Relaxed surfaces of MgInNiIr (F-43m)

Miller indices refer to the conventional cell with roughly a = 6.2 Å. A slab's termination, or an adsorbate's site, needn't be the most stable one. Unless it was free, the lattice is the bulk crystal's, which may come from another functional.

A (110) slab (4 In, 4 Ir, 4 Mg and 4 Ni atoms), relaxed in RPBE:
16
Lattice="4.4972 0 0 0 6.3599 0 0 0 21.0857" pbc="T T F"
In 0 3.171 6.839
Mg 0 6.288 7.024
Ir 2.249 4.619 7.391
Ni 2.249 1.793 7.472
Ir 0 1.635 9.232
Ni 0 4.724 9.277
In 2.249 6.352 9.477
Mg 2.249 3.216 9.621
Mg 0 0.036 11.465
In 0 3.172 11.608
Ni 2.249 1.544 11.808
Ir 2.249 4.815 11.854
Ni 0 4.973 13.613
Ir 0 1.439 13.694
Mg 2.249 3.108 14.062
In 2.249 6.351 14.247

A (110) slab with N added as an adsorbate (8 In, 8 Ir, 8 Mg, 1 N and 8 Ni atoms), relaxed in RPBE with the first 16 atoms held:
33
Lattice="4.4972 6.3599 0 -4.4972 6.3599 0 0 0 21.0857" pbc="T T F"
In 0 3.171 5.589
In 0 9.531 5.589
Mg 0 6.288 5.774
Mg 0 12.648 5.774
Ir -2.249 4.619 6.141
Ir 2.249 4.619 6.141
Ni -2.249 8.153 6.222
Ni 2.249 8.153 6.222
Ir 0 1.635 7.982
Ni 0 4.724 8.027
Ir 0 7.995 7.982
Ni 0 11.084 8.027
In -2.249 6.352 8.227
In 2.249 6.352 8.227
Mg -2.249 3.216 8.371
Mg 2.249 3.216 8.371
Mg 0.002 0.036 10.202
In 0 3.198 10.325
Mg 0.001 6.373 10.261
In 0.001 9.509 10.363
Ir -2.262 4.826 10.602
Ir 2.26 4.825 10.602
Ni -2.287 7.894 10.589
Ni 2.287 7.89 10.59
Ni -0.012 11.355 12.343
Ir -0.012 7.791 12.463
Ir -0.013 1.449 12.583
Ni -0.012 4.937 12.6
Mg -2.163 9.518 12.818
Mg 2.142 9.518 12.819
In -2.249 6.35 13.003
In 2.224 6.35 13.006
N -0.011 3.231 13.107

A (110) slab with O added as an adsorbate (8 In, 8 Ir, 8 Mg, 8 Ni and 1 O atoms), relaxed in RPBE with the first 16 atoms held:
33
Lattice="4.4972 6.3599 0 -4.4972 6.3599 0 0 0 21.0857" pbc="T T F"
In 0 3.171 5.589
In 0 9.531 5.589
Mg 0 6.288 5.774
Mg 0 12.648 5.774
Ir -2.249 4.619 6.141
Ir 2.249 4.619 6.141
Ni -2.249 8.153 6.222
Ni 2.249 8.153 6.222
Ir 0 1.635 7.982
Ni 0 4.724 8.027
Ir 0 7.995 7.982
Ni 0 11.084 8.027
In -2.249 6.352 8.227
In 2.249 6.352 8.227
Mg -2.249 3.216 8.371
Mg 2.249 3.216 8.371
Mg 0 0.031 10.184
In 0 3.188 10.345
Mg 0 6.394 10.254
In 0 9.53 10.35
Ir -2.253 4.803 10.619
Ir 2.253 4.803 10.619
Ni -2.262 7.942 10.592
Ni 2.262 7.942 10.592
Ni 0 11.336 12.335
Ir 0 1.319 12.475
Ni 0 5.069 12.525
Ir 0 7.861 12.462
Mg -2.11 3.156 12.87
Mg 2.11 3.156 12.87
In -2.22 6.372 12.994
In 2.22 6.372 12.994
O 0 3.283 13.287

A (110) slab with O added as an adsorbate (8 In, 8 Ir, 8 Mg, 8 Ni and 1 O atoms), relaxed in RPBE with the first 16 atoms held:
33
Lattice="4.4972 6.3599 0 -4.4972 6.3599 0 0 0 21.0857" pbc="T T F"
In 0 3.171 5.589
In 0 9.531 5.589
Mg 0 6.288 5.774
Mg 0 12.648 5.774
Ir -2.249 4.619 6.141
Ir 2.249 4.619 6.141
Ni -2.249 8.153 6.222
Ni 2.249 8.153 6.222
Ir 0 1.635 7.982
Ni 0 4.724 8.027
Ir 0 7.995 7.982
Ni 0 11.084 8.027
In -2.249 6.352 8.227
In 2.249 6.352 8.227
Mg -2.249 3.216 8.371
Mg 2.249 3.216 8.371
Mg 0.005 6.391 10.17
In -0.014 3.18 10.335
Mg 4.477 6.373 10.296
In -0.006 9.557 10.355
Ir -2.242 4.826 10.577
Ir 2.249 4.809 10.621
Ni -2.271 7.885 10.568
Ni 2.204 7.969 10.627
Ni -0.075 5.008 12.31
Ir -0.163 7.741 12.38
Ir -0.147 1.539 12.454
Ni -0.23 11.162 12.53
Mg 2.094 3.113 12.818
In 2.136 6.384 12.971
Mg 2.099 9.513 12.983
In -2.405 6.383 13.062
O 1.118 10.998 13.837
